Relaxed structures from a DFT study of a stack of α-In2Se3-type Ga2Se3 (fourfold side up), α-In2Se3-type Ga2Se3 (fourfold side up) and α-In2Se3-type Ga2Se3 (fourfold side down) (bottom to top) in AcBbA BaCcB CaAbC stacking; sites lettered from the bottom, anions in capitals

They can include metastable forms, forms that only their symmetry keeps from distorting, and reference structures, such as a clean host or a free molecule. Many lattices were held, and may come from another functional.

A free-standing sheet (6 Ga and 9 Se atoms), relaxed in r2SCAN+rVV10:
15
Lattice="3.2704 -1.8882 0 3.2704 1.8882 0 0 0 40" pbc="T T F"
Se 0 0 7.274
Ga 4.361 0 8.507
Se 2.18 0 10.107
Ga 2.18 0 12.432
Se 0 0 13.563
Se 2.18 0 16.854
Ga 0 0 18.089
Se 4.361 0 19.686
Ga 4.361 0 22.011
Se 2.18 0 23.142
Se 4.361 0 26.438
Ga 0 0 27.57
Se 0 0 29.894
Ga 2.18 0 31.494
Se 4.361 0 32.728

A free-standing sheet (6 Ga and 9 Se atoms), relaxed in rev-vdW-DF2:
15
Lattice="3.2977 -1.9039 0 3.2977 1.9039 0 0 0 40" pbc="T T F"
Se 0 0 7.24
Ga 4.397 0 8.497
Se 2.198 0 10.097
Ga 2.198 0 12.454
Se 0 0 13.606
Se 2.198 0 16.818
Ga 0 0 18.078
Se 4.397 0 19.671
Ga 4.397 0 22.029
Se 2.198 0 23.182
Se 4.397 0 26.393
Ga 0 0 27.548
Se 0 0 29.901
Ga 2.198 0 31.503
Se 4.397 0 32.757

A free-standing sheet (6 Ga and 9 Se atoms), relaxed in optB86b-vdW:
15
Lattice="3.2911 -1.9001 0 3.2911 1.9001 0 0 0 40" pbc="T T F"
Se 0 0 7.244
Ga 4.388 0 8.501
Se 2.194 0 10.1
Ga 2.194 0 12.454
Se 0 0 13.608
Se 2.194 0 16.818
Ga 0 0 18.079
Se 4.388 0 19.671
Ga 4.388 0 22.026
Se 2.194 0 23.181
Se 4.388 0 26.39
Ga 0 0 27.547
Se 0 0 29.898
Ga 2.194 0 31.499
Se 4.388 0 32.753

A free-standing sheet (6 Ga and 9 Se atoms), relaxed in LDA:
15
Lattice="3.2352 -1.8678 0 3.2352 1.8678 0 0 0 40" pbc="T T F"
Se 0 0 7.514
Ga 4.314 0 8.754
Se 2.157 0 10.318
Ga 2.157 0 12.641
Se 0 0 13.776
Se 2.157 0 16.865
Ga 0 0 18.11
Se 4.314 0 19.668
Ga 4.314 0 21.99
Se 2.157 0 23.127
Se 4.314 0 26.226
Ga 0 0 27.365
Se 0 0 29.683
Ga 2.157 0 31.25
Se 4.314 0 32.486
